Relaxed structures: amorphous SiO2/HfO2 with an oxide layer of 75% Ba and 25% P

Each slab has the added oxide between SiO2 below and HfO2 above. Learned potentials melted, quenched and relaxed it. DFT then relaxed only its middle, for up to 12 steps.

A slab (Ba6Hf24O107P2Si24), relaxed in r2SCAN:
163
Lattice="10.5 0 0 0 10.5 0 0 0 30" pbc="T T F"
O 4.016 4.548 5.426
O 1.372 5.433 5.545
O 9.2 5.596 5.498
O 5.059 8.904 5.507
O 6.581 5.103 5.632
O 3.246 7.139 5.605
O 7.426 7.683 5.671
O 7.062 10.428 5.744
O 5.934 2.507 5.79
O 8.515 2.015 5.893
O 2.529 9.743 5.884
Si 2.9 5.617 6.013
O 0.161 3.307 6.066
Si 5.436 4.038 6.097
Si 7.759 6.128 6.08
O 0.315 0.647 6.196
Si 0.003 4.905 6.219
Si 3.629 8.592 6.177
Si 6.535 8.962 6.173
Si 7.073 1.446 6.323
Si 9.963 1.967 6.596
Si 1.467 10.311 6.969
O 2.956 5.472 7.638
O 5.168 4.098 7.713
O 7.894 6.068 7.691
O 0.84 8.974 7.687
O 10.377 5.223 7.818
O 3.792 8.636 7.813
O 6.391 8.9 7.812
O 7.075 1.338 7.942
O 2.117 0.875 8.042
O 9.82 1.981 8.216
O 5.305 6.587 8.172
Si 4.356 5.309 8.437
O 4.625 1.343 8.521
Si 5.158 8.145 8.554
Si 9.157 5.873 8.671
O 9.631 7.411 9.13
Si 0.122 8.689 9.105
Si 3.188 1.199 9.239
Si 6.065 1.483 9.23
O 9.808 10.061 9.492
Si 9.846 1.201 9.604
O 4.13 4.936 9.961
O 8.902 4.985 9.985
O 5.891 2.869 10.106
O 5.049 8.208 10.14
O 3.211 2.531 10.204
O 3.031 10.415 10.194
O 1.201 8.457 10.303
O 6.138 0.322 10.368
O 8.482 1.607 10.379
O 0.562 1.699 10.553
Si 4.463 3.489 10.653
Si 2.176 9.463 11.159
O 6.787 5.495 11.311
Si 8.325 5.003 11.526
Si 4.754 8.186 11.73
Si 5.835 0.323 11.997
Si 8.409 1.888 11.966
O 3.235 8.642 12.025
O 1.166 10.267 12.119
Si 0.784 1.381 12.176
O 8.238 3.475 12.2
O 4.738 4.013 12.176
O 4.801 6.74 12.407
O 5.867 9.199 12.367
Si 5.659 5.37 12.475
O 9.124 5.942 12.508
Ba 9.266 8.45 12.498
O 7.256 0.959 12.63
O 4.643 1.121 12.618
O 9.711 1.319 12.746
O 1.668 2.284 13.07
O 6.273 5.204 13.918
O 0.693 7.595 13.929
Ba 5.995 2.721 14.45
O 0.645 10.012 14.804
Ba 2.733 1.23 15.111
P 0.448 8.514 15.141
Ba 9.584 5.272 15.166
O 9.431 8.324 15.522
O 5.476 0.484 15.556
Ba 9.223 0.768 16.006
Ba 5.13 6.144 15.959
O 4.369 3.371 16.28
O 1.349 8.137 16.307
O 7.18 9.301 16.326
O 7.862 3.008 16.353
O 7.699 6.284 16.363
O 4.646 8.754 16.375
P 5.747 9.826 16.455
O 0.768 2.402 16.555
Hf 8.187 7.732 17.459
O 10.033 6.775 17.831
O 5.62 10.245 17.982
O 2.567 4.567 18.11
O 6.068 4.763 18.128
O 9.74 9.46 18.091
Hf 7.688 3.353 18.249
Hf 4.351 3.462 18.211
O 2.833 7.182 18.187
O 6.09 7.536 18.225
Hf 1.052 3.158 18.299
O 9.661 4.096 18.273
Hf 0.981 8.216 18.332
O 2.567 9.716 18.253
Hf 4.312 8.493 18.604
O 2.982 2.046 18.693
O 8.211 1.433 18.873
O 5.889 2.334 19.022
O 0.595 1.53 19.45
O 8.096 6.927 19.475
Hf 9.735 5.682 19.624
Hf 9.587 0.157 19.686
Hf 2.413 0.478 19.733
Hf 6.3 0.552 19.721
Hf 2.686 5.825 19.745
Hf 6.226 6.034 19.713
O 0.914 6.934 19.924
O 4.344 4.516 20.144
O 7.851 4.484 20.149
O 4.431 7.105 20.101
O 0.959 4.406 20.182
O 0.863 9.602 20.195
O 7.801 9.776 20.223
O 4.415 10.004 20.153
O 2.632 0.411 21.84
O 6.135 0.409 21.838
O 9.631 0.41 21.843
O 2.633 5.658 21.829
O 6.135 5.66 21.828
O 9.633 5.658 21.827
O 2.633 3.13 22.027
O 6.13 3.131 22.029
O 9.631 3.131 22.029
O 2.633 8.384 22.033
O 6.132 8.383 22.032
O 9.633 8.383 22.033
Hf 0.883 4.245 22.31
Hf 4.382 4.244 22.312
Hf 7.881 4.245 22.31
Hf 0.883 9.498 22.325
Hf 4.383 9.496 22.323
Hf 7.882 9.497 22.324
Hf 2.632 1.661 23.422
Hf 6.132 1.659 23.422
Hf 9.631 1.663 23.424
Hf 2.632 6.906 23.415
Hf 6.132 6.906 23.415
Hf 9.632 6.905 23.415
O 0.883 0.364 23.8
O 4.386 0.362 23.797
O 7.88 0.364 23.799
O 0.882 2.806 23.839
O 4.38 2.804 23.843
O 7.88 2.806 23.841
O 0.882 5.61 23.785
O 4.383 5.61 23.785
O 7.885 5.611 23.785
O 0.882 8.05 23.844
O 4.381 8.05 23.845
O 7.88 8.051 23.843

A slab (Ba6Hf24O107P2Si24), relaxed in r2SCAN:
163
Lattice="10.5 0 0 0 10.5 0 0 0 30" pbc="T T F"
O 4.233 2.712 5.43
O 6.726 3.791 5.36
O 1.91 1.123 5.819
O 9.252 4.657 5.856
Si 5.255 3.833 6.045
O 4.84 5.424 6.024
O 0.233 6.815 6.173
O 0.331 9.541 6.195
Si 3.357 1.663 6.346
Si 7.985 3.82 6.388
O 4.16 0.255 6.574
O 8.543 8.26 6.648
O 8.288 2.269 6.706
Si 10.364 5.351 6.811
Si 10.164 8.204 6.808
Si 1.011 0.326 6.921
O 1.026 4.237 6.954
O 6.202 9.382 7.047
O 4.175 7.852 7.18
Si 4.406 6.244 7.389
Si 4.647 9.438 7.427
O 10.489 1.35 7.626
O 2.946 2.609 7.627
O 5.408 3.419 7.641
Si 7.622 9.087 7.701
O 7.623 4.59 7.778
O 3.037 5.492 7.78
Si 8.918 1.454 7.944
Si 2.288 4.052 7.955
O 8.337 10.475 8.038
O 1.908 10.267 8.145
O 9.9 5.67 8.343
O 10.433 8.205 8.422
Si 6.268 4.406 8.631
O 5.475 5.844 8.598
O 4.267 9.809 8.968
O 7.386 8.302 9.086
O 8.599 2.178 9.342
Si 10.288 6.881 9.349
O 1.911 3.907 9.532
Si 2.757 9.945 9.49
O 6.559 3.788 10.069
O 1.042 6.674 10.332
O 2.553 8.577 10.258
O 9.076 6.985 10.408
O 2.35 0.62 10.517
Si 7.808 2.897 10.593
Si 7.706 7.78 10.56
Ba 9.954 0.274 11.056
Si 2.163 4.075 11.131
O 6.641 6.827 11.297
O 4.735 1.112 11.407
O 8.846 3.785 11.396
O 3.311 5.182 11.422
Si 1.599 7.852 11.364
O 7.286 1.646 11.457
O 7.848 9.119 11.462
Si 3.165 1.183 11.833
O 2.74 2.743 11.848
O 0.781 4.407 11.908
O 0.522 8.817 11.989
Si 5.974 1.386 12.422
Si 10.038 3.543 12.514
O 2.512 7.316 12.599
O 10.386 2.017 12.718
Si 3.381 5.957 12.864
Si 6.452 6.658 12.907
Si 7.555 9.414 13.063
O 6.288 10.444 13.149
O 2.879 0.494 13.236
O 4.904 6.434 13.197
O 5.73 2.483 13.52
O 7.387 5.465 13.464
O 6.884 8.041 13.655
O 8.827 10.03 13.708
O 9.496 4.254 13.893
O 2.83 5.123 14.078
P 8.482 5.248 14.61
Ba 0.602 10.24 14.557
Ba 3.427 2.77 14.776
O 9.208 6.511 14.929
Ba 4.581 9.299 15.042
O 1.147 2.09 15.557
O 7.803 4.538 15.754
Ba 1.23 6.173 15.771
Ba 6.849 2.107 15.881
O 9.38 1.365 16.234
O 4.4 0.973 16.286
O 3.148 7.804 16.256
P 0.042 2.349 16.541
O 10.238 3.842 16.684
O 0.372 1.885 17.991
O 5.405 2.93 18.045
O 2.49 5.817 18.022
O 5.096 9.413 17.989
O 7.832 9.612 18.023
O 2.583 9.764 18.039
O 2.816 2.691 18.091
O 5.008 6.106 18.142
O 7.799 6.299 18.06
O 10.307 6.289 18.071
O 10.344 9.528 18.117
Hf 3.855 0.826 18.213
O 8.18 2.64 18.206
Hf 3.688 7.826 18.158
Hf 8.938 4.618 18.276
Hf 9.059 0.72 18.499
Hf 3.873 4.375 18.607
Hf 9.004 7.927 18.565
Hf 6.586 2.673 19.645
Hf 1.186 6.058 19.604
Hf 6.389 6.221 19.629
Hf 1.259 9.641 19.6
Hf 6.351 9.599 19.583
Hf 1.39 2.572 19.694
O 2.271 7.817 19.652
O 10.318 4.288 19.809
O 7.585 4.488 19.806
O 7.57 0.832 19.864
O 2.379 0.878 19.918
O 5.078 0.877 19.917
O 7.574 7.935 19.968
O 10.3 0.832 20.11
O 2.394 4.341 20.051
O 10.29 7.843 20.125
O 5.035 7.877 20.08
O 5.108 4.386 20.166
O 0.949 2.619 21.749
O 6.199 2.621 21.749
O 0.945 9.61 21.747
O 6.195 9.615 21.745
O 0.946 6.109 21.751
O 6.198 6.111 21.751
O 3.671 2.611 21.949
O 8.92 2.613 21.943
O 8.919 6.112 21.947
O 3.666 9.607 21.943
O 8.918 9.613 21.937
O 3.669 6.109 21.95
Hf 4.78 0.859 22.231
Hf 10.033 0.863 22.229
Hf 4.786 4.361 22.237
Hf 10.035 4.362 22.233
Hf 4.781 7.859 22.233
Hf 10.032 7.862 22.23
Hf 2.197 2.609 23.337
Hf 7.447 2.611 23.333
Hf 2.195 6.106 23.338
Hf 7.447 6.112 23.336
Hf 2.194 9.605 23.334
Hf 7.446 9.611 23.329
O 0.898 0.863 23.703
O 6.15 0.865 23.702
O 0.902 4.362 23.711
O 6.153 4.364 23.712
O 0.898 7.859 23.706
O 6.15 7.866 23.704
O 3.339 0.854 23.756
O 8.591 0.859 23.754
O 3.345 4.357 23.763
O 8.594 4.36 23.757
O 3.34 7.859 23.761
O 8.591 7.865 23.755

A slab (Ba6Hf24O107P2Si24), relaxed in r2SCAN:
163
Lattice="10.5 0 0 0 10.5 0 0 0 31" pbc="T T F"
O 2.177 1.953 5.46
O 4.917 3.121 5.722
O 10.025 1.533 5.878
O 7.594 2.522 5.974
O 1.139 9.95 5.98
O 7.888 10.375 6.107
Si 1.027 1.058 6.238
Si 3.613 2.255 6.233
O 4.228 0.771 6.407
Si 8.544 1.323 6.523
O 7.317 7.693 6.504
Si 6.32 3.353 6.559
O 6.665 4.953 6.566
O 0.892 7.412 6.719
O 9.104 5.886 6.84
O 3.289 8.769 6.858
Si 1.653 8.799 7.027
O 0.946 4.78 7.061
Si 7.544 6.204 7.147
Si 7.343 9.203 7.107
Si 0.102 6.146 7.368
Si 4.272 9.977 7.377
O 3.107 3.1 7.533
O 5.803 9.532 7.499
O 1.308 1.248 7.844
O 6.145 2.661 8.037
Si 2.081 4.221 8.068
O 8.712 1.345 8.167
O 3.034 5.487 8.424
O 8.376 9.32 8.387
O 1.35 9.315 8.569
O 7.179 6.339 8.726
O 3.615 0.023 8.761
O 10.498 6.438 8.948
Si 2.012 0.276 8.955
Si 8.544 0.18 9.291
O 1.191 4.078 9.477
Si 6.314 2.202 9.624
Si 3.532 6.249 9.763
O 3.815 7.838 9.762
O 7.129 0.814 9.88
Si 0.743 5.536 10.139
O 5.017 5.612 10.14
Si 6.468 6.387 10.139
O 1.729 0.967 10.329
O 7.099 3.486 10.312
O 9.556 10.394 10.474
O 4.99 2.004 10.575
O 6.296 7.899 10.617
O 2.222 6.013 10.746
O 4.902 9.95 11.012
Si 4.732 8.362 11.053
O 7.613 5.714 11.202
O 10.263 5.541 11.422
O 9.455 8.005 11.587
Si 4.757 0.855 11.752
P 7.231 4.093 11.766
Si 1.674 0.837 11.944
Si 9.812 9.61 11.918
Si 9.111 6.496 12.093
O 0.919 9.898 12.211
O 3.263 0.972 12.366
O 8.472 3.643 12.418
O 4.431 7.74 12.446
O 5.956 4.241 12.499
O 1.006 2.095 12.614
Ba 2.882 3.973 12.829
O 5.789 0.943 12.989
O 8.921 10.156 13.099
O 8.538 6.434 13.544
Ba 6.704 8.609 13.569
Ba 9.565 2.1 14.181
Si 6.021 1.262 14.641
O 1.14 4.404 14.696
O 7.083 2.439 14.805
O 4.489 1.721 15.146
O 4.03 4.341 15.154
O 6.431 10.377 15.339
Ba 6.97 5.003 15.455
O 2.876 6.938 15.544
O 5.457 7.235 15.621
Si 4.254 3.025 16.075
Hf 2.166 5.045 16.118
P 4.144 7.223 16.393
O 2.819 3.068 16.924
O 5.506 3.192 17.073
O 3.972 8.523 17.172
O 4.143 6.011 17.416
O 1.036 5.893 17.517
Ba 6.585 9.015 17.593
O 7.717 6.274 17.697
Ba 1.414 8.683 17.782
O 1.121 0.883 18.732
O 7.357 0.91 18.727
O 0.398 3.46 18.815
O 8.048 3.478 18.752
Hf 2.327 2.451 18.876
Hf 6.128 2.475 18.851
O 4.228 1.524 18.963
Hf 7.528 5.562 19.423
Hf 0.807 5.609 19.485
Hf 4.207 5.756 19.5
O 5.893 7.08 19.547
O 10.076 7.316 19.468
Si 9.46 3.319 19.562
O 2.682 4.412 19.55
O 5.776 4.433 19.574
O 2.513 7.064 19.55
O 9.445 4.827 20.207
O 2.546 9.788 20.198
O 5.932 9.818 20.188
O 9.524 9.955 20.192
Hf 0.791 0.334 20.687
Hf 4.241 0.344 20.733
Hf 7.73 0.361 20.657
O 9.454 2.108 20.668
O 2.412 1.868 20.881
O 6.081 1.881 20.878
Hf 6.017 7.992 21.337
Hf 9.561 7.998 21.256
O 7.726 6.448 21.394
Hf 2.514 7.969 21.361
O 0.892 6.329 21.507
O 4.226 6.34 21.474
O 7.769 8.999 21.63
O 0.772 8.991 21.742
O 4.257 8.963 21.801
O 0.765 3.694 22.409
O 4.271 3.692 22.409
O 7.763 3.72 22.4
O 0.64 1.157 22.611
O 4.251 1.153 22.609
O 7.855 1.163 22.613
Hf 2.514 2.741 22.833
Hf 6.025 2.733 22.823
Hf 9.512 2.74 22.868
O 2.504 7.147 23.234
O 6.006 7.146 23.229
O 9.518 7.143 23.233
Hf 0.776 5.609 23.433
Hf 4.276 5.612 23.431
Hf 7.781 5.61 23.431
O 2.525 4.624 23.93
O 6.026 4.626 23.928
O 9.524 4.62 23.938
O 2.509 9.717 23.911
O 6.014 9.719 23.899
O 9.509 9.713 23.914
Hf 4.256 0.318 24.448
Hf 0.755 0.316 24.458
Hf 7.757 0.318 24.46
O 9.516 1.65 24.631
O 2.515 1.654 24.613
O 6.013 1.653 24.615
Hf 2.512 8.049 25.04
Hf 9.515 8.046 25.041
Hf 6.012 8.054 25.035
O 0.766 6.795 25.178
O 4.265 6.799 25.172
O 7.766 6.801 25.169
O 0.761 9.236 25.76
O 4.268 9.24 25.751
O 7.755 9.239 25.76

A slab (Ba6Hf24O107P2Si24), relaxed in r2SCAN:
163
Lattice="10.5 0 0 0 10.5 0 0 0 30" pbc="T T F"
O 4.544 0.043 5.447
O 7.251 0.693 5.363
O 0.292 7.362 5.394
O 1.915 9.595 5.519
O 9.718 9.804 5.479
O 3.735 7.748 5.588
O 5.562 2.706 5.837
O 0.119 4.393 5.812
Si 5.759 1.071 6
Si 0.486 8.895 5.964
Si 3.477 9.357 5.969
Si 8.717 0.44 6.095
O 9.642 1.796 6.094
O 4.323 5.068 6.094
Si 0.344 5.976 6.291
Si 3.5 6.407 6.55
Si 5.507 4.121 6.709
Si 10.071 3.192 6.806
O 6.832 5.11 6.841
O 1.92 6.02 6.768
O 9.479 6.137 7.22
O 5.866 0.78 7.597
O 8.721 3.647 7.571
O 0.529 8.757 7.598
O 3.595 9.379 7.598
O 8.28 10.356 7.567
Si 8.234 5.179 7.708
O 0.654 3.058 8.022
O 4.152 6.838 7.977
O 6.113 8.684 7.983
O 5.189 3.599 8.217
Si 6.819 10.139 8.25
Si 4.563 8.34 8.402
O 0.574 0.648 8.594
Si 0.458 9.596 8.97
O 7.438 5.235 9.148
Si 0.349 2.084 9.283
Si 6.136 4.224 9.555
Ba 1.194 6.313 9.839
O 9.81 8.793 9.801
O 1.821 9.242 9.832
O 7.059 10.303 9.822
O 9.368 2.136 9.881
O 4.434 8.956 9.87
O 6.861 2.929 10.216
O 1.443 2.513 10.346
O 3.35 6.623 10.432
O 3.356 0.764 10.711
O 5.296 4.929 10.748
Si 3.179 9.624 10.662
Si 8.235 2.519 10.982
O 9.254 6.368 11.131
Si 9.568 8.066 11.317
Si 7.278 10.162 11.425
Si 2.271 1.697 11.479
Si 4.314 6.046 11.528
O 7.837 1.176 11.84
O 8.217 8.865 11.779
O 8.803 3.774 11.85
O 0.42 7.967 12.086
O 1.312 0.645 12.219
O 0.76 4.788 12.18
O 5.23 7.215 12.237
O 3.355 9.086 12.166
O 5.89 9.874 12.188
Si 9.598 5.181 12.288
O 2.819 2.899 12.398
O 3.355 5.345 12.67
Si 4.819 8.741 12.807
Si 2.157 4.31 12.987
O 9.94 10.284 13.567
P 0.78 0.376 13.741
O 9.208 5.672 13.729
Ba 5.641 2.555 13.982
O 0.832 1.866 14.259
O 4.928 8.794 14.37
O 1.806 10.07 14.503
O 1.846 4.101 14.559
O 5.607 4.896 14.644
Ba 7.027 7.13 14.559
Ba 0.491 7.758 14.77
O 3.413 2.023 15.283
Si 1.927 2.587 15.335
O 8.755 8.771 15.871
Ba 9.307 4.05 15.981
O 6.865 3.033 16.139
O 9.899 0.561 16.166
O 7.386 0.324 16.409
Ba 3.791 10.067 16.434
P 8.732 10.123 16.537
Hf 5.502 4.82 16.608
O 0.045 6.248 16.691
O 1.14 2.539 16.753
O 7.11 6.002 16.842
O 3.916 6.093 16.777
Hf 6.784 1.899 17.824
O 5.198 3.25 17.946
Hf 0.182 1.199 18.036
O 9.099 10 18.096
O 8.839 2.214 18.174
O 1.729 10.408 18.152
O 5.511 0.366 18.282
O 8.964 4.872 18.447
O 1.952 4.965 18.461
Hf 0.22 6.126 18.599
Hf 3.486 6.423 18.655
O 5.44 5.65 18.811
Hf 7.425 6.337 18.84
O 3.985 8.41 18.878
O 1.637 7.504 19.157
O 9.235 7.357 19.342
O 6.863 8.2 19.354
O 0.374 2.479 19.643
O 6.985 2.711 19.765
Hf 2.021 9.358 19.821
Hf 5.412 9.629 19.797
Hf 8.924 3.534 19.913
Hf 5.257 3.849 19.927
O 3.631 2.707 20.034
Hf 1.972 3.713 20.036
Hf 8.74 9.187 19.965
O 0.111 10.105 20.321
O 0.126 4.959 20.446
O 3.582 5.262 20.449
O 7.315 5.125 20.455
O 3.623 10.361 20.498
O 7.229 10.438 20.471
O 1.904 3.906 22.081
O 5.404 3.904 22.079
O 8.901 3.906 22.082
O 1.906 9.157 22.078
O 5.403 9.153 22.08
O 8.901 9.156 22.077
O 1.904 1.183 22.274
O 5.403 1.18 22.274
O 8.903 1.182 22.273
O 1.903 6.431 22.272
O 5.403 6.428 22.274
O 8.902 6.431 22.273
Hf 0.153 0.068 22.561
Hf 3.653 0.066 22.565
Hf 7.153 0.066 22.564
Hf 0.152 5.317 22.565
Hf 3.652 5.315 22.562
Hf 7.152 5.315 22.565
Hf 1.905 2.651 23.665
Hf 5.404 2.65 23.663
Hf 8.903 2.651 23.664
Hf 1.904 7.901 23.661
Hf 5.404 7.899 23.663
Hf 8.903 7.901 23.66
O 0.153 3.945 24.037
O 3.654 3.942 24.035
O 7.151 3.942 24.037
O 0.152 9.194 24.03
O 3.652 9.192 24.037
O 7.154 9.192 24.036
O 0.153 1.503 24.089
O 3.653 1.501 24.091
O 7.154 1.501 24.09
O 0.153 6.754 24.088
O 3.652 6.751 24.087
O 7.153 6.751 24.09

A slab (Ba6Hf24O107P2Si24), relaxed in r2SCAN:
163
Lattice="10.5 0 0 0 10.5 0 0 0 30" pbc="T T F"
O 6.674 5.241 5.399
O 9.338 4.465 5.54
O 5.724 2.921 5.643
O 8.583 6.984 5.629
O 5.652 0.36 5.773
O 0.932 2.723 5.916
O 3.814 4.537 5.854
O 0.122 8.522 5.871
O 7.84 9.416 5.867
Si 8.158 5.497 6.029
O 5.369 8.294 6.019
O 1.144 0.239 6.114
Si 5.435 4.437 6.098
O 3.397 1.702 6.207
O 3.029 6.829 6.235
Si 9.041 8.372 6.285
Si 5.002 1.686 6.389
Si 6.322 9.556 6.433
Si 0.051 3.935 6.494
Si 1.845 1.586 6.616
O 1.177 5.092 6.716
Si 1.333 9.261 6.718
Si 2.759 5.348 6.817
O 2.973 9.179 6.76
Si 4.019 7.942 6.851
O 5.596 4.886 7.66
O 8.157 5.403 7.656
O 5.412 1.902 7.935
O 9.838 3.473 7.888
O 8.956 8.503 7.907
O 6.14 9.698 8.051
O 1.737 1.59 8.236
O 4.577 7.365 8.288
O 0.969 8.95 8.274
O 3.217 5.222 8.4
Si 8.679 4.283 8.707
Si 4.744 5.787 8.713
Si 9.995 9.21 8.919
O 9.903 0.354 8.969
O 7.448 3.324 9.165
Si 6.208 2.281 9.304
Si 0.848 1.119 9.548
Si 6.439 9.793 9.641
O 6.697 0.878 9.948
O 9.217 5.054 9.988
O 5.29 5.784 10.164
O 7.629 8.903 10.215
O 5.138 3.027 10.258
O 9.903 8.418 10.315
O 1.673 0.032 10.44
Ba 1.442 6.828 10.416
O 5.12 9.232 10.377
O 0.732 2.426 10.542
O 2.845 4.086 11.068
Si 8.494 7.992 11.35
Si 4.338 3.561 11.54
Si 1.402 3.469 11.627
O 0.448 4.75 11.742
Si 9.311 5.097 11.653
Si 5.655 6.217 11.695
O 7.08 6.931 11.674
O 9.457 6.712 11.898
Si 4.901 8.99 11.965
Si 2.047 9.969 11.963
O 4.581 7.375 12.173
O 1.493 8.508 12.155
O 3.644 9.898 12.263
O 5.173 4.759 12.355
O 4.092 2.302 12.524
O 8.347 4.27 12.558
O 8.56 9.025 12.649
O 6.148 9.579 12.784
O 1.737 0.659 13.008
O 1.72 3.041 13.144
Si 2.801 1.832 13.508
P 7.486 9.614 13.633
O 7.753 0.534 14.016
Ba 2.416 7.284 14.405
Ba 6.04 2.713 14.796
O 7.349 8.636 14.776
O 3.406 1.645 14.918
O 0.473 4.824 15.093
Ba 8.529 5.745 15.12
O 4.398 8.65 15.082
Ba 10.143 1.489 15.54
O 5.995 6.136 15.492
O 1.22 9.092 15.589
O 8.084 3.333 16.097
Hf 5.81 7.895 16.116
P 1.034 4.752 16.495
O 1.864 3.468 16.709
O 1.994 5.968 16.672
O 9.137 9.987 16.721
Ba 3.272 10.317 16.896
O 9.507 7.31 17.136
Hf 0.278 8.903 17.224
O 10.387 4.706 17.573
O 6.758 1.461 17.837
O 4.584 8.055 17.804
O 7.085 8.556 17.938
O 9.335 1.708 18.027
O 4.126 1.871 18.032
O 0.992 0.27 18.067
Hf 7.969 3.171 18.09
O 4.407 4.995 18.095
O 7.425 5.183 18.148
Hf 8.042 10.459 18.309
Hf 3.036 6.775 18.388
O 1.745 8.183 18.417
Hf 3.055 3.462 18.496
Hf 8.239 6.896 18.605
O 2.047 5.274 19.264
Hf 0.138 1.312 19.504
O 1.391 2.9 19.51
Hf 5.379 1.467 19.582
O 6.586 3.237 19.62
Hf 0.219 4.748 19.704
Hf 5.698 5.063 19.658
Hf 5.5 8.596 19.651
O 6.619 10.289 19.798
O 6.67 6.87 19.942
O 9.307 10.284 19.902
O 9.341 3.258 19.978
O 9.55 6.434 19.98
O 4.156 10.193 19.984
O 4.146 6.811 20.092
O 4.167 3.268 20.163
O 5.335 1.446 21.731
O 0.087 1.454 21.735
O 5.329 4.949 21.726
O 0.081 4.963 21.732
O 5.337 8.444 21.734
O 0.089 8.468 21.743
O 2.806 1.452 21.927
O 8.056 1.453 21.931
O 2.8 4.952 21.919
O 8.053 4.958 21.925
O 2.807 8.455 21.93
O 8.059 8.457 21.938
Hf 3.917 3.203 22.208
Hf 9.166 3.207 22.212
Hf 3.92 6.701 22.209
Hf 9.171 6.707 22.222
Hf 3.922 10.203 22.214
Hf 9.175 10.207 22.226
Hf 1.333 1.456 23.32
Hf 6.582 1.45 23.319
Hf 1.332 4.956 23.315
Hf 6.578 4.951 23.314
Hf 6.583 8.45 23.322
Hf 1.338 8.457 23.325
O 0.032 3.215 23.686
O 2.476 3.206 23.737
O 5.281 3.202 23.684
O 7.723 3.204 23.737
O 0.04 6.711 23.695
O 2.482 6.702 23.736
O 5.285 6.695 23.687
O 7.728 6.7 23.746
O 0.038 10.215 23.706
O 2.481 10.207 23.743
O 5.286 10.199 23.692
O 7.728 10.204 23.748

A slab (Ba6Hf24O107P2Si24), relaxed in r2SCAN:
163
Lattice="10.5 0 0 0 10.5 0 0 0 30" pbc="T T F"
O 9.456 5.36 5.393
O 6.75 5.894 5.415
O 4.896 7.964 5.389
O 4.37 0.25 5.69
O 0.571 7.324 5.689
O 1.628 4.806 5.776
O 4.18 5.397 5.847
O 2.514 9.02 5.791
Si 5.356 6.507 6.008
O 3.513 2.834 6.134
Si 0.357 5.767 6.128
Si 4.083 9.208 6.113
O 0.042 10.028 6.143
O 6.089 2.103 6.156
Si 8.049 5.33 6.22
Si 3.06 4.377 6.448
Si 1.043 8.726 6.35
Si 4.574 1.642 6.507
O 7.927 3.803 6.728
O 8.487 1.21 6.925
Si 7.349 2.369 7.137
Si 9.803 0.37 7.347
O 8.207 6.273 7.54
O 5.62 6.753 7.591
O 0.142 5.611 7.749
O 4.476 9.098 7.694
O 1.114 8.47 7.942
O 4.504 1.344 8.112
O 0.369 1.413 8.052
O 2.906 4.525 8.071
Si 4.758 7.742 8.528
O 9.441 9.755 8.476
O 6.78 2.412 8.673
Si 9.351 6.058 8.654
O 3.315 7.041 8.695
Si 0.017 8.71 9.1
Si 5.464 1.719 9.339
Si 2.723 5.641 9.288
O 9.62 7.421 9.464
Si 0.921 1.705 9.582
O 1.806 3.066 9.739
O 8.96 4.933 9.711
O 5.613 7.98 9.847
O 2.103 0.658 10.043
O 4.595 2.729 10.212
O 1.461 6.11 10.232
O 5.822 0.482 10.294
O 0.812 9.049 10.43
O 10.205 1.605 10.633
O 3.569 4.868 10.583
Si 3.131 3.119 10.737
O 3.558 9.15 10.847
Si 2.112 9.844 10.97
Si 8.754 4.768 11.324
Si 4.9 8.334 11.252
O 8.262 3.202 11.436
O 8.02 0.478 11.607
Si 6.406 0.283 11.811
Si 9.031 1.779 11.781
Si 1.027 6.08 11.845
O 4.457 6.949 11.895
O 10.278 5.071 11.971
O 7.761 5.714 12.092
O 6.008 9.16 12.123
O 2.778 2.752 12.188
Si 3.865 5.496 12.22
O 0.716 7.508 12.613
O 1.825 9.963 12.553
O 2.304 5.555 12.696
O 5.802 1.079 13.025
O 4.693 4.686 13.25
O 9.468 1.926 13.276
Ba 8.394 7.773 13.37
Si 1.612 8.628 13.562
Ba 6.693 3.315 13.946
Ba 1.325 1.854 14.008
O 2.989 8.1 14.119
O 6.099 7.073 14.709
O 0.619 9.213 14.69
Ba 4.959 9.82 15.107
O 8.302 6.097 15.466
Ba 3.523 5.521 15.619
O 7.37 0.312 15.802
O 2.674 0.606 15.923
P 6.869 6.455 15.88
O 1.741 3.43 16.123
O 9.672 1.457 16.222
O 4.456 2.929 16.182
O 6.164 5.178 16.417
Hf 1.339 9.636 16.595
P 8.238 1.206 16.652
O 7.528 2.655 16.707
Ba 9.908 4.101 16.885
O 6.818 7.603 16.949
O 2.673 8.261 17.123
Hf 2.745 2.233 17.296
O 10.255 8.648 17.296
Hf 5.71 3.259 17.653
O 1.491 0.569 18.14
O 8.236 0.768 18.151
O 4.712 1.626 18.424
O 4.255 4.462 18.38
O 1.172 6.152 18.506
O 8.431 6.23 18.559
O 4.832 7.034 18.907
Hf 10.077 7.521 18.863
Hf 6.811 7.718 18.939
O 1.924 3.299 18.959
Hf 2.834 7.654 19.013
O 6.23 9.551 19.332
O 6.586 4.063 19.487
O 9.838 3.879 19.566
O 8.567 8.645 19.678
O 3.429 9.398 19.715
O 1.079 8.578 19.762
Hf 8.201 0.089 20.01
Hf 4.817 0.374 20.001
Hf 1.169 4.737 19.991
Hf 4.909 5.315 20.002
Hf 1.457 0.053 20.06
Hf 8.329 4.966 20.134
O 10.067 0.775 20.527
O 2.984 6.056 20.505
O 6.611 1.193 20.65
O 10.038 6.235 20.644
O 6.649 6.422 20.587
O 3.025 1.207 20.657
O 1.311 5.081 22.233
O 4.818 5.081 22.235
O 8.312 5.078 22.237
O 1.311 10.33 22.233
O 4.821 10.331 22.235
O 8.312 10.329 22.238
O 1.31 2.354 22.426
O 4.813 2.356 22.428
O 8.31 2.354 22.434
O 1.313 7.605 22.425
O 4.815 7.605 22.429
O 8.313 7.604 22.431
Hf 3.063 1.242 22.717
Hf 6.561 1.238 22.722
Hf 10.06 1.239 22.72
Hf 3.063 6.491 22.717
Hf 6.564 6.489 22.721
Hf 10.062 6.49 22.719
Hf 1.312 3.825 23.815
Hf 4.813 3.825 23.818
Hf 8.311 3.824 23.82
Hf 1.314 9.075 23.816
Hf 4.816 9.075 23.818
Hf 8.314 9.074 23.82
O 3.06 2.677 24.241
O 6.559 2.675 24.248
O 10.063 2.677 24.245
O 3.061 5.117 24.187
O 6.562 5.115 24.194
O 10.061 5.117 24.192
O 3.063 7.927 24.243
O 6.564 7.924 24.247
O 10.066 7.927 24.243
O 3.064 10.368 24.186
O 6.563 10.365 24.196
O 10.063 10.367 24.193
